Relaxed structures: W2Fe3P

In W2Fe3P, every P atom was replaced by As or Sb. Each began in the structure of W2Fe3P, and the atoms and the lattice relaxed within its symmetry.

W2Fe3P (P63/mmc), spin-polarized, relaxed in PBEsol (VASP):
{"group": "P6_3/mmc", "cell": {"a": 4.717, "c": 7.276}, "sites": [["Fe", "6h", 0.1693, 0.3386, 0.75], ["P", "2a", 0, 0, 0], ["W", "4f", "1/3", "2/3", 0.0634]]}

W2Fe3As (P63/mmc), spin-polarized, relaxed in r2SCAN (VASP) (doubtful):
{"group": "P6_3/mmc", "cell": {"a": 4.792, "c": 7.91}, "sites": [["As", "2a", 0, 0, 0], ["Fe", "6h", 0.172, 0.344, 0.75], ["W", "4f", "1/3", "2/3", 0.0656]]}

W2Fe3Sb (P63/mmc), spin-polarized, relaxed in r2SCAN (VASP) (doubtful):
{"group": "P6_3/mmc", "cell": {"a": 4.891, "c": 8.226}, "sites": [["Fe", "6h", 0.1758, 0.3516, 0.75], ["Sb", "2a", 0, 0, 0], ["W", "4f", "1/3", "2/3", 0.0697]]}

W2Fe3As (P63/mmc), held on the lattice of W2Fe3P, spin-polarized, relaxed in PBEsol (VASP):
{"group": "P6_3/mmc", "cell": {"a": 4.717, "c": 7.276}, "sites": [["As", "2a", 0, 0, 0], ["Fe", "6h", 0.1734, 0.3468, 0.75], ["W", "4f", "1/3", "2/3", 0.0661]]}

W2Fe3As (P63/mmc), held on the lattice of W2Fe3P, spin-polarized, relaxed in r2SCAN (VASP) (doubtful):
{"group": "P6_3/mmc", "cell": {"a": 4.738, "c": 7.699}, "sites": [["As", "2a", 0, 0, 0], ["Fe", "6h", 0.172, 0.344, 0.75], ["W", "4f", "1/3", "2/3", 0.0661]]}
